Relaxed crystal structures

Rb3SiS3 (C2/m), relaxed in r2SCAN+rVV10:
{"group": "C2/m", "cell": {"a": 8.872, "b": 12.675, "c": 8.245, "beta": 115.81}, "sites": [["Rb", "4e", 0.25, 0.25, 0], ["Rb", "4h", 0, 0.171, 0.5], ["Rb", "4i", 0.2747, 0, 0.3141], ["Si", "4i", 0.3874, 0, 0.8504], ["S", "4i", 0.1493, 0, 0.861], ["S", "8j", 0.0932, 0.3616, 0.2894]]}

NiSiS (Pca21), relaxed in r2SCAN+rVV10:
{"group": "Pca2_1", "cell": {"a": 5.488, "b": 5.555, "c": 5.447}, "sites": [["Ni", "4a", 0.0022, 0.2534, 0], ["Si", "4a", 0.6129, 0.873, 0.6107], ["S", "4a", 0.3821, 0.6345, 0.3845]]}

SiS2 (P-3m1), relaxed in r2SCAN+rVV10:
{"group": "P-3m1", "cell": {"a": 3.281, "c": 5.893}, "sites": [["Si", "1a", 0, 0, 0], ["S", "2d", "1/3", "2/3", 0.2229]]}

IrSiS (Pc), relaxed in r2SCAN+rVV10:
{"group": "Pc", "cell": {"a": 5.803, "b": 5.936, "c": 5.898, "beta": 112.2}, "sites": [["Ir", "2a", 0.273, 0.7505, 0.296], ["Ir", "2a", 0.7229, 0.75, 0.7094], ["Si", "2a", 0.3337, 0.1136, 0.1936], ["S", "2a", 0.1521, 0.358, 0.3727], ["S", "2a", 0.664, 0.3701, 0.8117], ["Si", "2a", 0.8393, 0.1208, 0.63]]}
